Relaxed surfaces of W2Al2Ga2Si (C2/m)

Miller indices refer to the conventional cell with roughly a = 9.2 Å, b = 3.5 Å, c = 6.4 Å, beta = 92.2°. A slab's termination, or an adsorbate's site, needn't be the most stable one. Unless it was free, the lattice is the bulk crystal's, which may come from another functional.

A (001) slab (4 Al, 4 Ga, 2 Si and 4 W atoms), relaxed in r2SCAN:
14
Lattice="3.5469 0 0 -1.7735 4.5847 0 0 0 26.502" pbc="T T F"
Ga 0 3.436 7.477
W 0 0.679 8.574
Al 1.773 2.597 9.133
Si 0 4.535 10.067
Al 0 1.988 11.021
W 1.773 3.932 11.701
Ga 1.773 1.223 12.814
Ga 0 3.185 13.688
W 0 0.476 14.802
Al 1.773 2.42 15.481
Si 0 4.458 16.435
Al 0 1.812 17.369
W 1.773 3.729 17.928
Ga 1.773 0.972 19.025

A (112) slab (10 Al, 10 Ga, 5 Si and 10 W atoms), relaxed in r2SCAN:
35
Lattice="4.9158 0 0 2.3947 9.1987 0 0 0 24.154" pbc="T T F"
Ga 4.315 7.895 7.211
Ga 6.795 9.004 7.192
Si 1.846 3.879 7.33
Al 4.417 2.441 7.466
W 1.938 1.358 7.7
Al 4.5 5.305 7.654
W 2.073 6.412 7.848
Al 5.471 9.06 9.602
Si 0.652 1.194 9.697
W 5.592 3.745 9.689
Al 3.113 2.521 9.765
Ga 3.058 5.053 9.927
W 2.981 7.802 9.939
Ga 5.447 6.434 9.998
W 4.307 1.229 11.844
Al 1.871 0.125 11.956
Ga 1.769 2.787 12.043
Ga 4.262 4.009 12.111
Si 6.671 7.998 12.077
Al 4.16 6.672 12.198
W 1.724 5.568 12.31
Ga 0.584 0.362 14.156
Ga 2.973 1.744 14.227
W 5.445 8.193 14.215
Al 2.918 4.275 14.389
W 5.354 3.051 14.465
Si 5.378 5.602 14.457
Al 2.955 6.936 14.552
W 3.958 0.385 16.306
Al 1.531 1.492 16.5
W 4.093 5.438 16.454
Al 1.613 4.355 16.688
Si 4.185 2.917 16.824
Ga 4.11 8.1 16.943
Ga 6.547 6.992 16.962

A (31-1) slab (10 Al, 10 Ga, 5 Si and 10 W atoms), relaxed in r2SCAN:
35
Lattice="7.0233 0 0 -2.8021 6.69 0 0 0 23.6885" pbc="T T F"
Si 3.883 4.808 7.196
Ga 0.351 1.118 7.319
Al 1.232 3.86 7.306
Ga 3.192 1.886 7.428
Al -0.497 5.797 7.457
W 5.595 3.051 7.557
W 2.154 6.517 7.662
W 3 3.787 9.494
Ga 0.422 2.702 9.641
Al -1.437 4.589 9.649
Si 1.228 5.53 9.634
Al 3.867 6.543 9.625
Ga 4.808 1.748 9.71
W 2.251 0.595 9.774
W 0.322 4.61 11.737
Ga 2.119 2.511 11.804
Al 2.949 5.315 11.792
Si -1.459 6.312 11.844
Al 3.959 0.62 11.897
Ga 4.789 3.424 11.885
W -0.437 1.325 11.951
W 4.657 5.34 13.915
Al 1.322 1.346 14.039
Ga -0.537 3.233 14.048
Ga 2.1 4.187 13.978
Si 5.68 0.405 14.055
Al 0.239 6.082 14.064
W 3.908 2.148 14.195
W 1.952 6.108 16.027
W 1.313 2.884 16.132
Al 0.382 0.138 16.232
Ga 3.716 4.049 16.261
Al 5.676 2.074 16.383
Ga -0.467 4.817 16.37
Si 3.025 1.126 16.492

A (401) slab (10 Al, 10 Ga, 5 Si and 10 W atoms), relaxed in r2SCAN:
35
Lattice="3.5469 0 0 -1.7735 13.5781 0 0 0 23.3904" pbc="T T F"
Si 1.773 5.761 7.114
Ga 1.773 9.455 7.215
Al 0 0.044 7.314
Ga 1.773 2.078 7.428
Al 0 11.44 7.358
W 0 4.125 7.649
W 0 7.422 7.582
Si 1.773 0.021 9.425
W 1.773 11.881 9.436
Al 1.773 7.651 9.528
Ga 0 9.631 9.479
W 0 1.717 9.64
Ga 1.773 3.845 9.66
Al 0 5.75 9.659
W 1.773 9.349 11.646
Ga 0 11.481 11.571
Al 1.773 1.803 11.706
W 1.773 5.897 11.744
Si 0 7.623 11.695
Al 1.773 13.442 11.684
Ga 0 3.764 11.82
Al 0 9.496 13.731
Ga 1.773 11.4 13.73
W 0 13.528 13.75
Ga 0 5.614 13.911
Al 1.773 7.595 13.862
Si 0 1.646 13.965
W 1.773 3.364 13.954
W 0 11.12 15.742
W 0 7.823 15.808
Al 0 3.805 16.032
Ga 1.773 13.167 15.962
Al 1.773 1.623 16.076
Ga 1.773 5.79 16.175
Si 1.773 9.485 16.277
